Relaxed structures from a DFT study of HCl adsorbed on bare 4H-SiC(11-20)

They can include metastable forms and reference structures, such as a clean host or a free molecule. Learned potentials proposed many of the starting structures, and made any amorphous part.

A slab (C56ClHSi56), relaxed in r2SCAN+rVV10 with the first 48 atoms held:
114
Lattice="10.6518 0 0 0 10.0683 0 0 0 26" pbc="T T F"
C 5.322 3.176 5
C 10.648 3.176 5
C 0.009 8.21 5
C 5.334 8.21 5
C 3.58 0.685 5.093
C 8.906 0.686 5.093
C 1.751 5.72 5.093
C 7.077 5.72 5.093
Si 0.177 4.915 5.233
Si 5.503 4.915 5.233
Si 5.154 9.95 5.233
Si 10.48 9.95 5.233
Si 3.742 2.418 5.278
Si 9.068 2.418 5.278
Si 1.589 7.452 5.278
Si 6.915 7.453 5.278
Si 2.654 0.008 6.533
Si 7.98 0.009 6.532
C 0.896 0.635 6.545
C 6.222 0.635 6.545
Si 0.884 2.519 6.497
Si 6.21 2.519 6.497
Si 2.677 5.043 6.533
Si 8.003 5.043 6.533
C 4.435 5.669 6.545
C 9.761 5.669 6.545
Si 4.447 7.553 6.497
Si 9.773 7.553 6.497
C 2.646 3.164 6.559
C 7.971 3.164 6.558
C 2.685 8.198 6.559
C 8.011 8.198 6.559
C 3.536 0.614 8.109
C 8.862 0.615 8.109
Si 3.553 2.506 8.117
Si 8.879 2.507 8.117
C 0.009 3.133 8.095
C 5.335 3.133 8.095
Si 0.018 5.021 8.114
Si 5.344 5.021 8.114
C 1.795 5.648 8.109
C 7.121 5.649 8.109
Si 1.778 7.54 8.117
Si 7.104 7.542 8.118
C 5.322 8.167 8.096
C 10.648 8.167 8.095
Si 5.313 10.055 8.114
Si 10.639 10.055 8.114
C 0.885 0.616 9.647
C 6.213 0.617 9.646
Si 0.882 2.51 9.644
Si 6.209 2.512 9.644
C 2.659 3.143 9.644
C 7.985 3.144 9.645
Si 2.668 5.03 9.645
Si 7.994 5.031 9.645
C 4.445 5.651 9.645
C 9.771 5.652 9.643
Si 4.448 7.546 9.645
Si 9.774 7.548 9.644
C 2.671 8.177 9.645
C 7.997 8.178 9.645
Si 2.661 10.064 9.645
Si 7.991 10.065 9.648
C 3.538 0.614 11.182
C 8.864 0.615 11.185
Si 3.553 2.506 11.169
Si 8.88 2.506 11.172
C 0.009 3.132 11.193
C 5.334 3.133 11.194
Si 0.017 5.02 11.173
Si 5.344 5.021 11.174
C 1.794 5.648 11.18
C 7.119 5.649 11.18
Si 1.775 7.541 11.172
Si 7.103 7.542 11.173
C 5.321 8.167 11.196
C 10.648 8.169 11.19
Si 5.315 10.055 11.177
Si 10.642 10.058 11.187
C 6.225 0.634 12.75
C 2.645 3.163 12.729
C 7.969 3.163 12.73
C 4.433 5.669 12.744
C 9.757 5.671 12.736
C 2.681 8.196 12.736
C 8.011 8.2 12.73
Si 2.65 0.008 12.754
Si 7.991 0.011 12.769
C 0.893 0.63 12.753
Si 0.883 2.515 12.791
Si 6.211 2.517 12.791
Si 2.675 5.042 12.756
Si 8.003 5.042 12.755
Si 4.443 7.552 12.794
Si 9.774 7.554 12.786
Si 3.745 2.42 14.002
Si 9.062 2.416 14.011
Si 0.172 4.92 14.046
Si 1.574 7.445 14.012
Si 6.916 7.454 14.008
Si 5.502 4.917 14.052
Si 5.153 9.949 14.055
Si 10.525 9.962 14.132
C 3.577 0.686 14.204
C 8.919 0.681 14.21
C 1.75 5.713 14.198
C 7.075 5.72 14.197
C 5.323 3.177 14.29
C 10.638 3.184 14.278
C 5.334 8.21 14.293
C 10.646 8.197 14.282
Cl 1.04 0.573 16.226
H 10.541 0.591 16.817

A slab (C56ClHSi56), relaxed in r2SCAN+rVV10 with the first 48 atoms held:
114
Lattice="10.6518 0 0 0 10.0683 0 0 0 26" pbc="T T F"
C 5.322 3.176 5
C 10.648 3.176 5
C 0.009 8.21 5
C 5.334 8.21 5
C 3.58 0.685 5.093
C 8.906 0.686 5.093
C 1.751 5.72 5.093
C 7.077 5.72 5.093
Si 0.177 4.915 5.233
Si 5.503 4.915 5.233
Si 5.154 9.95 5.233
Si 10.48 9.95 5.233
Si 3.742 2.418 5.278
Si 9.068 2.418 5.278
Si 1.589 7.452 5.278
Si 6.915 7.453 5.278
Si 2.654 0.008 6.533
Si 7.98 0.009 6.532
C 0.896 0.635 6.545
C 6.222 0.635 6.545
Si 0.884 2.519 6.497
Si 6.21 2.519 6.497
Si 2.677 5.043 6.533
Si 8.003 5.043 6.533
C 4.435 5.669 6.545
C 9.761 5.669 6.545
Si 4.447 7.553 6.497
Si 9.773 7.553 6.497
C 2.646 3.164 6.559
C 7.971 3.164 6.558
C 2.685 8.198 6.559
C 8.011 8.198 6.559
C 3.536 0.614 8.109
C 8.862 0.615 8.109
Si 3.553 2.506 8.117
Si 8.879 2.507 8.117
C 0.009 3.133 8.095
C 5.335 3.133 8.095
Si 0.018 5.021 8.114
Si 5.344 5.021 8.114
C 1.795 5.648 8.109
C 7.121 5.649 8.109
Si 1.778 7.54 8.117
Si 7.104 7.542 8.118
C 5.322 8.167 8.096
C 10.648 8.167 8.095
Si 5.313 10.055 8.114
Si 10.639 10.055 8.114
C 0.886 0.617 9.645
C 6.212 0.617 9.644
Si 0.881 2.511 9.646
Si 6.21 2.512 9.645
C 2.659 3.143 9.645
C 7.987 3.142 9.649
Si 2.668 5.03 9.644
Si 7.995 5.029 9.644
C 4.445 5.651 9.644
C 9.771 5.651 9.644
Si 4.448 7.546 9.645
Si 9.774 7.546 9.644
C 2.672 8.177 9.645
C 7.998 8.178 9.645
Si 2.663 10.064 9.645
Si 7.99 10.066 9.646
C 3.537 0.613 11.181
C 8.862 0.615 11.181
Si 3.553 2.506 11.172
Si 8.878 2.506 11.185
C 0.008 3.132 11.197
C 5.334 3.134 11.195
Si 0.017 5.019 11.174
Si 5.344 5.022 11.172
C 1.793 5.648 11.179
C 7.121 5.647 11.18
Si 1.776 7.541 11.172
Si 7.105 7.54 11.172
C 5.323 8.167 11.194
C 10.648 8.167 11.194
Si 5.314 10.056 11.175
Si 10.638 10.056 11.176
C 0.899 0.634 12.745
C 6.225 0.636 12.744
C 2.646 3.163 12.731
C 7.975 3.158 12.746
C 4.429 5.671 12.738
C 9.761 5.665 12.745
C 2.685 8.198 12.733
C 8.013 8.198 12.727
Si 2.654 0.009 12.758
Si 7.988 0.01 12.764
Si 0.881 2.517 12.796
Si 6.213 2.52 12.789
Si 2.674 5.041 12.754
Si 8.003 5.039 12.756
Si 9.774 7.549 12.792
Si 4.446 7.555 12.791
Si 3.744 2.421 14.011
Si 5.495 4.925 14.045
Si 1.586 7.448 14.009
Si 6.915 7.46 14.006
Si 10.472 9.947 14.047
Si 9.032 2.426 14.081
Si 0.179 4.905 14.052
Si 5.157 9.951 14.053
C 3.585 0.689 14.197
C 8.905 0.67 14.205
C 1.751 5.715 14.198
C 7.067 5.728 14.187
C 5.325 3.184 14.295
C 10.645 3.166 14.295
C 0.009 8.206 14.287
C 5.333 8.212 14.29
Cl 7.958 3.162 16.266
H 9.123 3.046 16.816

A slab (C56ClHSi56), relaxed in r2SCAN+rVV10 with the first 48 atoms held:
114
Lattice="10.6518 0 0 0 10.0683 0 0 0 26" pbc="T T F"
C 5.322 3.176 5
C 10.648 3.176 5
C 0.009 8.21 5
C 5.334 8.21 5
C 3.58 0.685 5.093
C 8.906 0.686 5.093
C 1.751 5.72 5.093
C 7.077 5.72 5.093
Si 0.177 4.915 5.233
Si 5.503 4.915 5.233
Si 5.154 9.95 5.233
Si 10.48 9.95 5.233
Si 3.742 2.418 5.278
Si 9.068 2.418 5.278
Si 1.589 7.452 5.278
Si 6.915 7.453 5.278
Si 2.654 0.008 6.533
Si 7.98 0.009 6.532
C 0.896 0.635 6.545
C 6.222 0.635 6.545
Si 0.884 2.519 6.497
Si 6.21 2.519 6.497
Si 2.677 5.043 6.533
Si 8.003 5.043 6.533
C 4.435 5.669 6.545
C 9.761 5.669 6.545
Si 4.447 7.553 6.497
Si 9.773 7.553 6.497
C 2.646 3.164 6.559
C 7.971 3.164 6.558
C 2.685 8.198 6.559
C 8.011 8.198 6.559
C 3.536 0.614 8.109
C 8.862 0.615 8.109
Si 3.553 2.506 8.117
Si 8.879 2.507 8.117
C 0.009 3.133 8.095
C 5.335 3.133 8.095
Si 0.018 5.021 8.114
Si 5.344 5.021 8.114
C 1.795 5.648 8.109
C 7.121 5.649 8.109
Si 1.778 7.54 8.117
Si 7.104 7.542 8.118
C 5.322 8.167 8.096
C 10.648 8.167 8.095
Si 5.313 10.055 8.114
Si 10.639 10.055 8.114
C 0.887 0.616 9.644
Si 0.882 2.51 9.643
Si 6.21 2.504 9.641
C 2.66 3.143 9.644
C 7.985 3.144 9.649
Si 2.667 5.03 9.643
Si 7.995 5.032 9.646
C 4.444 5.653 9.64
C 9.771 5.651 9.645
Si 9.774 7.548 9.646
Si 4.449 7.552 9.643
C 2.671 8.177 9.643
C 7.998 8.177 9.647
Si 2.666 10.063 9.646
Si 7.986 10.065 9.646
C 6.209 0.615 9.653
C 3.544 0.613 11.177
C 8.86 0.611 11.182
Si 3.547 2.497 11.169
Si 8.88 2.5 11.175
C 0.008 3.132 11.195
C 5.325 3.139 11.196
Si 0.015 5.022 11.176
Si 5.348 5.027 11.161
C 1.791 5.648 11.176
C 7.121 5.65 11.184
Si 1.776 7.543 11.171
Si 7.103 7.546 11.178
C 5.325 8.171 11.185
C 10.646 8.166 11.195
Si 5.322 10.059 11.212
Si 10.64 10.055 11.177
C 0.917 0.633 12.736
Si 6.216 2.489 12.732
C 2.654 3.167 12.719
C 7.963 3.163 12.743
Si 2.672 5.046 12.747
C 4.43 5.667 12.711
C 2.691 8.194 12.72
C 8.005 8.195 12.747
Si 2.676 0.006 12.755
Si 7.968 0.011 12.766
C 6.203 0.623 12.787
Si 0.888 2.515 12.787
Si 8 5.042 12.763
C 9.759 5.669 12.75
Si 4.457 7.566 12.778
Si 9.771 7.555 12.799
Si 3.648 2.39 14.05
Si 9.091 2.417 14.007
Si 5.485 5.021 14.046
Si 1.605 7.454 14.008
Si 6.896 7.456 14.031
Si 10.507 9.946 14.046
Si 0.187 4.921 14.057
C 3.601 0.67 14.179
C 8.945 0.692 14.165
C 1.764 5.719 14.195
C 7.091 5.713 14.225
C 0.013 3.184 14.284
C 5.268 3.234 14.303
C 0.023 8.207 14.286
C 5.308 8.175 14.273
Si 5.252 9.98 14.33
H 5.817 2.855 15.169
Cl 6.16 0.517 16.108
